Relaxed point defects in K2SiPtTe4 (I4/mcm)

Each is one defect in a periodic cell, named by the atoms that it adds and removes. Nearby atoms may have rearranged, and its site needn't be the most stable one. Unless it was free, the lattice is the bulk crystal's, which may come from another functional.

K in place of one Te atom (K17Pt8Si8Te31, charge -1), loosely relaxed in r2SCAN+rVV10:
64
Lattice="-8.2648 -8.2648 0 8.2648 -8.2648 0 0 0 14.6206" pbc="T T T"
K -0.096 -16.241 0.025
K -3.845 -12.496 0.032
Pt 4.102 -8.288 0.044
K 1.918 -10.453 1.361
Te -2.782 -9.524 1.903
Te 2.765 -7.029 1.943
Te -5.391 -6.915 1.876
Te -1.277 -5.401 1.929
Te 1.296 -2.842 1.866
Te -1.114 -13.523 2.038
Te 5.36 -9.625 1.967
K -4.035 -12.413 3.647
Si 0.328 -12.124 3.649
Si -4.09 -8.209 3.642
K -0.008 -16.425 3.651
Si 4.091 -8.288 3.732
Si 0.034 -4.102 3.659
K -0.073 -8.286 3.795
K -4.193 -4.208 3.788
Te -5.409 -9.532 5.349
Te 2.771 -9.611 5.414
Te 5.399 -6.992 5.447
Te -2.825 -6.945 5.442
Te 1.328 -5.404 5.403
Te -1.294 -2.81 5.379
Te 1.266 -13.716 5.515
Te -1.288 -11.136 5.462
K 0.005 -16.473 7.318
K -4.058 -12.384 7.311
Pt -4.132 -8.264 7.3
Pt 4.099 -8.296 7.334
Pt 0.004 -4.121 7.278
Pt -0.009 -12.402 7.393
K 4.034 -12.431 7.357
K -0.036 -8.354 7.353
Te -5.435 -9.571 9.176
Te 2.83 -9.569 9.238
Te -2.841 -6.978 9.226
Te 5.41 -6.991 9.235
Te 1.291 -5.416 9.197
Te -1.296 -2.841 9.177
Te 1.29 -13.713 9.291
Te -1.322 -11.092 9.266
Si -4.148 -8.293 10.943
K 0.021 -8.321 10.95
Si 0.034 -4.082 10.933
K 4.085 -4.125 10.945
K -0.004 -0.053 10.948
Si -0.08 -12.455 11.027
K 4.073 -12.365 10.954
Si 4.132 -8.272 10.988
Te -1.515 -13.902 12.45
Te -1.296 -5.411 12.614
Te 1.233 -11.152 12.74
Te -2.858 -9.576 12.705
Te -5.442 -6.99 12.681
Te 1.296 -2.83 12.743
Te 5.403 -9.572 12.776
Te 2.812 -6.996 12.751
Pt -0.12 -12.53 14.504
K -0.231 -8.042 14.487
K -3.935 -4.356 14.487
Pt -4.085 -8.218 14.604
Pt -0.022 -4.148 14.587

K in place of one Te atom (K17Pt8Si8Te31, charge +2, atomic moments summing to 0.6 μB), loosely relaxed in r2SCAN+rVV10:
64
Lattice="-8.2648 -8.2648 0 8.2648 -8.2648 0 0 0 14.6206" pbc="T T T"
Pt -4.064 -8.195 -0.001
Te -1.43 -13.845 1.831
Te 2.703 -7.072 1.826
Te 1.307 -2.824 1.833
Te 5.324 -9.671 1.861
Te -2.753 -9.51 1.899
Te -5.383 -6.887 1.878
Te -1.269 -5.389 1.87
K 1.23 -11.139 2.524
Si 4.104 -8.26 3.529
Si -4.067 -8.187 3.64
Si 0.035 -4.095 3.621
K 4.006 -4.053 3.552
K 0.051 -0.119 3.557
K -0.079 -8.04 3.758
K -3.946 -4.222 3.759
Si -0.932 -13.364 4.271
Te 5.434 -6.863 5.258
Te 1.256 -13.79 5.407
Te -1.346 -11.148 5.36
Te -5.381 -9.495 5.352
Te 2.901 -9.477 5.381
Te 1.335 -5.351 5.404
Te -1.25 -2.795 5.383
Te -2.817 -6.947 5.471
K -4.161 -12.274 7.327
Pt 0.067 -12.345 7.298
K -8.188 -8.289 7.326
Pt -4.114 -8.246 7.326
Pt 4.255 -8.192 7.293
Pt 0.044 -4.074 7.295
K 0.043 -8.161 7.36
K -4.05 -4.118 7.364
Te 2.932 -9.483 9.123
Te 1.333 -13.618 9.222
Te -1.21 -11.05 9.18
Te -5.413 -9.541 9.199
Te -2.808 -6.954 9.236
Te 5.489 -6.929 9.214
Te 1.335 -5.387 9.199
Te -1.263 -2.796 9.186
K -4.135 -12.337 10.935
Si 4.182 -8.238 10.945
Si 0.033 -4.088 10.921
Si 0.012 -12.36 10.986
K 4.129 -12.34 10.962
K -8.205 -8.28 10.95
Si -4.116 -8.262 10.951
K 0.044 -8.28 10.96
Te -1.359 -13.742 12.598
Te -1.276 -5.397 12.626
Te -2.841 -9.538 12.72
Te 5.443 -9.54 12.699
Te -5.396 -6.964 12.696
Te 2.851 -6.968 12.663
Te 1.311 -2.831 12.7
Te 1.233 -11.151 12.903
K -0.114 -8.103 14.479
K -3.984 -4.225 14.484
Pt -0.145 -12.549 14.61
K -4.13 -12.378 14.565
K -8.224 -8.269 14.566
Pt 4.067 -8.326 14.573
Pt 0.004 -4.127 14.571

K in place of one Pt atom (K17Pt7Si8Te32, charge -1), relaxed in r2SCAN+rVV10:
64
Lattice="-8.2648 -8.2648 0 8.2648 -8.2648 0 0 0 14.6206" pbc="T T T"
Pt 4.131 -8.268 0
Te -2.841 -9.551 1.902
Te 5.426 -9.557 1.928
Te -5.421 -6.972 1.875
Te 2.84 -6.979 1.906
Te -1.288 -5.426 1.886
Te 1.292 -2.85 1.911
Te -1.509 -13.912 2.292
Te 1.508 -10.892 2.296
Si 0.001 -12.406 3.618
Si -4.135 -8.252 3.657
Si 4.128 -8.261 3.691
K -0.016 -8.222 3.705
K -4.1 -4.158 3.702
Si -0.001 -4.148 3.658
K 4.091 -4.13 3.707
K 0.017 -0.034 3.705
Te 1.293 -13.689 5.413
Te -1.296 -11.106 5.392
Te -5.43 -9.554 5.394
Te 2.841 -9.552 5.435
Te -2.845 -6.969 5.418
Te 5.417 -6.98 5.443
Te 1.292 -5.432 5.422
Te -1.3 -2.842 5.395
K -0.018 -16.461 7.303
K -4.064 -12.416 7.306
Pt 0 -12.397 7.306
K 4.063 -12.38 7.304
Pt -4.134 -8.267 7.302
K 0.015 -8.334 7.306
Pt 4.132 -8.266 7.313
Pt -0.001 -4.133 7.302
Te 1.293 -13.687 9.224
Te -1.292 -11.11 9.203
Te -5.421 -9.56 9.191
Te 2.838 -9.56 9.171
Te -2.84 -6.983 9.215
Te 5.428 -6.973 9.18
Te 1.289 -5.415 9.221
Te -1.287 -2.841 9.193
Si 4.135 -8.273 10.915
K -0.018 -8.233 10.906
K -4.093 -4.141 10.902
K 4.097 -4.11 10.908
K 0.014 -0.045 10.906
Si -0.002 -12.391 11.001
Si -4.133 -8.281 10.956
Si -0.003 -4.118 10.968
Te -1.51 -13.908 12.318
Te 1.511 -10.884 12.324
Te -2.841 -9.562 12.733
Te 5.418 -9.55 12.706
Te -5.428 -6.977 12.706
Te 2.844 -6.982 12.685
Te -1.303 -5.425 12.705
Te 1.293 -2.832 12.729
K -0.017 -12.382 14.617
K 4.104 -12.255 14.613
Pt -4.131 -8.264 14.612
K 0.136 -8.289 14.61
K 8.124 -8.238 14.617
K 4.153 -4.278 14.614
Pt -0.001 -4.133 14.612

Si in place of one Te atom (K16Pt8Si9Te31, charge -1, atomic moments summing to 0.4 μB), relaxed in r2SCAN+rVV10:
64
Lattice="-8.2648 -8.2648 0 8.2648 -8.2648 0 0 0 14.6206" pbc="T T T"
K 4.048 -12.3 0.021
K 0.083 -8.371 0.025
Pt 4.152 -8.239 0.005
Pt -0.023 -12.408 0.091
Si 1.155 -11.274 1.778
Te -1.309 -13.692 1.94
Te -2.82 -9.548 1.903
Te 5.443 -9.533 1.922
Te 2.853 -6.958 1.901
Te -5.417 -6.945 1.868
Te -1.292 -5.434 1.888
Te 1.29 -2.839 1.907
Si 0.086 -12.324 3.6
K 4.023 -12.348 3.616
K 0.047 -8.365 3.619
Si -4.12 -8.23 3.627
Si -0.007 -4.143 3.645
K 0.012 -16.481 3.653
K -4.106 -12.387 3.659
Si 4.135 -8.247 3.663
Te 1.273 -13.679 5.444
Te -1.282 -11.127 5.424
Te 2.835 -9.551 5.392
Te -5.41 -9.525 5.376
Te -2.833 -6.952 5.389
Te 5.427 -6.962 5.422
Te 1.282 -5.434 5.404
Te -1.304 -2.837 5.381
K 0.009 -16.481 7.306
K -4.089 -12.379 7.305
K 4.085 -12.403 7.298
K -0.013 -8.309 7.298
Pt 4.135 -8.257 7.314
Pt -4.115 -8.243 7.299
Pt -0.005 -4.131 7.297
Pt 0.002 -12.399 7.355
Te -1.292 -11.088 9.234
Te -5.412 -9.548 9.183
Te 2.849 -9.55 9.208
Te -2.819 -6.963 9.225
Te 5.441 -6.961 9.218
Te 1.29 -5.416 9.22
Te -1.288 -2.835 9.196
Te 1.314 -13.689 9.259
K -4.139 -12.385 10.959
Si -0.022 -12.409 11
K 4.119 -12.369 10.974
Si -4.125 -8.269 10.953
K 0.019 -8.288 10.974
Si 4.147 -8.258 10.96
Si -0.005 -4.12 10.968
K 0.005 -0.009 10.961
Te -1.381 -13.769 12.596
Te -2.836 -9.554 12.714
Te 5.428 -9.545 12.728
Te -5.418 -6.969 12.694
Te 2.842 -6.968 12.703
Te -1.303 -5.428 12.703
Te 1.288 -2.832 12.729
Te 1.264 -11.134 12.754
K -0.028 -16.431 14.614
K -4.055 -12.411 14.617
Pt -4.121 -8.257 14.61
Pt -0.006 -4.134 14.614

Pt in place of one K atom (K15Pt9Si8Te32, charge +1), relaxed in r2SCAN+rVV10:
64
Lattice="-8.2648 -8.2648 0 8.2648 -8.2648 0 0 0 14.6206" pbc="T T T"
Pt 0.004 -0.015 1.677
Te -1.03 -14.052 1.762
Te 1.338 -11.195 1.811
Te -2.919 -9.595 1.824
Te 5.768 -9.3 1.815
Te -5.776 -7.237 1.772
Te 2.932 -6.929 1.819
Te -1.331 -5.337 1.813
Te 1.046 -2.502 1.809
K 0.003 -8.265 3.547
Si 0.179 -12.579 3.584
Si -4.298 -8.427 3.598
Si 4.295 -8.072 3.622
K -4.129 -4.134 3.569
K 4.105 -4.121 3.572
Si -0.173 -3.982 3.612
K 8.231 -8.248 4.574
Te -1.22 -11.232 5.211
Te 2.944 -9.483 5.236
Te -2.951 -7.047 5.246
Te 1.21 -5.33 5.253
Te 1.468 -13.667 5.462
Te -5.427 -9.705 5.454
Te 5.387 -6.773 5.492
Te -1.461 -2.865 5.468
Pt 0.032 -12.396 7.247
K 0.011 -8.274 7.177
Pt -4.138 -8.283 7.256
Pt 4.127 -8.234 7.265
K -4.129 -4.137 7.34
Pt -0.02 -4.138 7.266
K 4.107 -4.106 7.333
K -0.015 -16.501 7.707
Te -1.319 -11.09 9.094
Te 2.835 -9.59 9.121
Te -2.812 -6.949 9.117
Te 1.327 -5.438 9.136
Te 1.282 -13.652 9.223
Te -5.401 -9.519 9.21
Te 5.395 -6.993 9.241
Te -1.245 -2.863 9.219
K -4.126 -12.373 10.918
Si -0.076 -12.356 10.906
Si 4.111 -8.355 10.931
K 0.001 -8.268 10.87
Si -4.097 -8.187 10.913
K -4.112 -4.123 10.923
Si 0.093 -4.148 10.933
K 0.008 -0.025 11.27
Te -1.324 -13.705 12.63
Te -5.434 -6.936 12.645
Te 1.229 -11.093 12.671
Te 5.438 -9.592 12.687
Te -2.832 -9.494 12.675
Te 2.841 -7.033 12.672
Te -1.238 -5.417 12.669
Te 1.349 -2.835 12.689
Pt 0.081 -12.548 14.542
K -4.083 -12.406 14.503
K -4.136 -4.14 14.498
Pt -4.275 -8.345 14.554
K 0.002 -8.253 14.573
Pt 4.276 -8.188 14.57
Pt -0.063 -3.998 14.567

Pt in place of one Si atom (K16Pt9Si7Te32, charge -2), loosely relaxed in r2SCAN+rVV10:
64
Lattice="-8.2648 -8.2648 0 8.2648 -8.2648 0 0 0 14.6206" pbc="T T T"
K -0.085 -16.252 0.043
K 0.078 -8.549 0.049
Pt 4.14 -8.268 0.047
Pt 0 -4.128 0.015
Te -1.478 -13.35 1.692
Te 1.482 -11.425 1.76
Te -5.38 -6.936 1.837
Te -2.898 -9.593 1.881
Te 2.799 -7.028 1.944
Te -1.231 -5.503 1.897
Te 1.244 -2.779 1.931
Te 5.498 -9.494 1.966
Si -4.147 -8.25 3.608
Si -0.001 -4.152 3.649
K 0.002 -15.982 3.654
Pt 0.011 -12.496 3.651
K -0.001 -8.774 3.655
Si 4.146 -8.251 3.704
K -4.124 -4.152 3.655
K 4.123 -4.148 3.657
Te -5.503 -9.499 5.339
Te 2.895 -9.599 5.427
Te -2.791 -7.025 5.361
Te 1.222 -5.494 5.41
Te -1.24 -2.787 5.377
Te -1.47 -11.438 5.542
Te 5.384 -6.93 5.467
Te 1.488 -13.359 5.616
K 0.084 -16.258 7.264
K -0.082 -8.556 7.252
Pt -4.139 -8.267 7.251
Pt 4.129 -8.276 7.348
Pt 0 -4.125 7.303
K -3.972 -4.119 7.352
K 4.006 -4.12 7.35
Pt -0.008 -12.369 7.484
Te 2.841 -9.585 9.242
Te -5.452 -9.519 9.169
Te -2.809 -7.012 9.175
Te 1.251 -5.458 9.222
Te -1.235 -2.77 9.194
Te 1.378 -13.674 9.329
Te -1.411 -11.086 9.335
Te 5.401 -6.96 9.255
Si -4.119 -8.279 10.936
K 0.001 -16.476 10.965
Si 0 -12.368 10.964
K 0 -8.291 10.964
Si 4.121 -8.278 10.994
K -4.041 -4.126 10.955
Si 0.001 -4.105 10.96
K 4.043 -4.128 10.973
Te -1.374 -13.67 12.603
Te 1.413 -11.083 12.588
Te -2.836 -9.592 12.682
Te -5.401 -6.957 12.67
Te 2.807 -7.007 12.749
Te -1.244 -5.452 12.705
Te 1.23 -2.779 12.735
Te 5.455 -9.527 12.755
Pt 0.011 -12.358 14.444
Pt -4.126 -8.277 14.572
K -4 -4.118 14.572
K 3.975 -4.12 14.573

Pt in place of one Si atom (K16Pt9Si7Te32, charge -1, atomic moments summing to 0.6 μB), relaxed in r2SCAN+rVV10:
64
Lattice="-8.2648 -8.2648 0 8.2648 -8.2648 0 0 0 14.6206" pbc="T T T"
K -0.036 -16.375 0.01
K 0.026 -8.432 0.01
Pt 0 -4.126 0.004
Pt 4.136 -8.267 0.052
Te -1.38 -13.463 1.681
Te 1.339 -11.312 1.771
Te -5.394 -6.943 1.83
Te -2.864 -9.595 1.876
Te 2.82 -7.005 1.949
Te -1.247 -5.469 1.899
Te 1.26 -2.803 1.929
Te 5.469 -9.516 1.97
Si -4.138 -8.254 3.592
K 0 -16.184 3.653
Pt 0.009 -12.523 3.652
K -4.094 -12.414 3.653
K 4.093 -12.412 3.653
K 0.001 -8.551 3.654
Si 4.139 -8.254 3.712
Si 0 -4.146 3.658
Te -5.465 -9.515 5.337
Te 2.867 -9.592 5.431
Te -2.821 -7.007 5.358
Te 1.254 -5.475 5.407
Te -1.267 -2.795 5.377
Te -1.333 -11.321 5.531
Te 5.394 -6.944 5.476
Te 1.386 -13.473 5.627
K 0.038 -16.377 7.297
K -0.024 -8.433 7.291
Pt -4.134 -8.268 7.257
K -4.021 -4.119 7.344
Pt -0.001 -4.125 7.293
K 4.06 -4.12 7.333
Pt 4.125 -8.279 7.352
Pt 0.001 -12.356 7.508
Te 2.842 -9.585 9.243
Te -5.445 -9.535 9.163
Te -2.814 -7 9.177
Te 1.262 -5.435 9.219
Te -1.248 -2.795 9.194
Te 1.365 -13.692 9.331
Te -1.389 -11.064 9.332
Te 5.404 -6.968 9.257
Si -4.123 -8.281 10.926
K 0.001 -16.512 10.965
Si 0.003 -12.367 10.963
K 0 -8.262 10.963
Si 4.124 -8.281 10.999
K -4.048 -4.128 10.958
Si 0 -4.108 10.968
K 4.048 -4.127 10.967
Te -1.364 -13.686 12.595
Te 1.392 -11.058 12.592
Te -2.843 -9.585 12.682
Te -5.4 -6.97 12.672
Te 2.818 -7.002 12.75
Te -1.268 -5.443 12.708
Te 1.254 -2.788 12.734
Te 5.446 -9.532 12.764
Pt 0.001 -12.348 14.417
Pt -4.121 -8.279 14.578
K -4.057 -4.119 14.592
K 4.023 -4.117 14.583

One K vacancy (K31Pt16Si16Te64, charge -1), relaxed in r2SCAN+rVV10:
127
Lattice="-16.5295 0 0 0 -16.5295 0 -8.2648 -8.2648 14.6206" pbc="T T T"
Pt -4.198 -16.509 0.002
K -12.426 -12.392 0.002
K -4.138 -12.427 0.003
Pt -12.389 -8.268 0.001
K -8.266 -8.265 0.001
Pt -4.142 -8.263 -0.001
K 0 -8.264 0
Pt -0.02 -4.199 0
Pt -8.27 -4.141 0.003
K -8.265 -0.001 0
Te -13.653 -15.261 1.86
Te -5.468 -15.219 1.912
Te -9.555 -13.68 1.904
Te -1.269 -13.656 1.872
Te -15.219 -11.068 1.922
Te -6.966 -11.102 1.905
Te -11.099 -9.559 1.922
Te -2.854 -9.559 1.918
Te -13.684 -6.973 1.893
Te -5.433 -6.971 1.895
Te -1.305 -5.468 1.927
Te -9.56 -5.437 1.909
Te -15.256 -2.881 1.874
Te -6.971 -2.852 1.906
Te -11.064 -1.307 1.937
Te -2.877 -1.275 1.886
K -16.522 -16.527 3.364
Si -12.378 -16.503 3.639
Si -4.163 -16.541 3.636
Si -16.541 -12.381 3.637
K -12.413 -12.419 3.648
Si -16.504 -4.163 3.64
K -8.257 -16.521 3.665
Si -8.26 -12.393 3.657
K -4.119 -12.413 3.654
K -16.524 -8.258 3.665
Si -12.397 -8.255 3.657
K -8.259 -8.258 3.684
Si -4.151 -8.262 3.658
Si -8.255 -4.15 3.656
K -12.42 -4.127 3.65
K -4.128 -4.12 3.654
Te -17.795 -19.368 5.367
Te -9.554 -19.378 5.389
Te -13.691 -17.793 5.379
Te -5.435 -17.827 5.413
Te -19.37 -15.262 5.377
Te -11.097 -15.222 5.414
Te -15.259 -13.691 5.389
Te -6.971 -13.677 5.418
Te -17.827 -11.093 5.4
Te -9.557 -11.098 5.401
Te -13.685 -9.553 5.406
Te -5.435 -9.554 5.417
Te -19.385 -6.971 5.405
Te -11.107 -6.971 5.416
Te -15.226 -5.432 5.427
Te -6.971 -5.428 5.427
K -16.531 -16.535 7.217
Pt -20.656 -16.536 7.304
Pt -12.396 -16.525 7.303
K -8.265 -16.53 7.31
Pt -16.533 -12.401 7.301
K -12.398 -12.397 7.311
Pt -8.264 -12.392 7.316
K -4.133 -12.398 7.311
K -16.53 -8.265 7.311
Pt -12.399 -8.267 7.32
Pt -4.14 -8.26 7.319
Pt -16.525 -4.13 7.304
K -12.398 -4.133 7.311
Pt -8.269 -4.135 7.317
K -4.131 -4.133 7.311
K -8.263 -8.259 7.403
Te -17.823 -19.366 9.193
Te -9.568 -19.363 9.195
Te -13.688 -17.823 9.206
Te -5.409 -17.825 9.219
Te -19.361 -15.242 9.205
Te -11.109 -15.24 9.216
Te -15.241 -13.694 9.219
Te -6.971 -13.698 9.219
Te -17.823 -11.117 9.203
Te -9.535 -11.104 9.232
Te -13.699 -9.571 9.208
Te -5.426 -9.535 9.245
Te -19.361 -6.968 9.209
Te -11.102 -7 9.243
Te -15.239 -5.417 9.231
Te -7.001 -5.426 9.256
K -16.536 -16.536 10.937
K -20.666 -20.677 10.967
K -12.375 -20.667 10.971
Si -16.539 -20.645 10.963
Si -8.29 -20.631 10.984
Si -20.644 -16.533 10.966
Si -12.397 -16.538 10.964
K -8.271 -16.536 10.957
K -20.677 -12.384 10.967
Si -16.537 -12.401 10.965
K -12.384 -12.374 10.973
Si -8.256 -12.414 10.986
Si -20.633 -8.255 10.985
K -16.538 -8.271 10.956
Si -12.415 -8.291 10.983
K -8.272 -8.267 11.254
Te -21.919 -23.521 12.735
Te -13.73 -23.487 12.684
Te -17.824 -21.942 12.714
Te -9.539 -21.916 12.747
Te -15.236 -19.358 12.711
Te -23.486 -19.325 12.694
Te -19.362 -17.825 12.727
Te -11.111 -17.821 12.729
Te -21.943 -15.236 12.704
Te -13.696 -15.234 12.7
Te -17.83 -13.694 12.717
Te -9.578 -13.728 12.7
Te -23.525 -11.138 12.748
Te -15.244 -11.113 12.717
Te -19.326 -9.575 12.709
Te -11.14 -9.533 12.761
Pt -16.526 -20.653 14.618
Pt -24.774 -20.596 14.619
K -20.657 -12.368 14.618
K -12.37 -12.403 14.618
Pt -20.596 -8.286 14.619
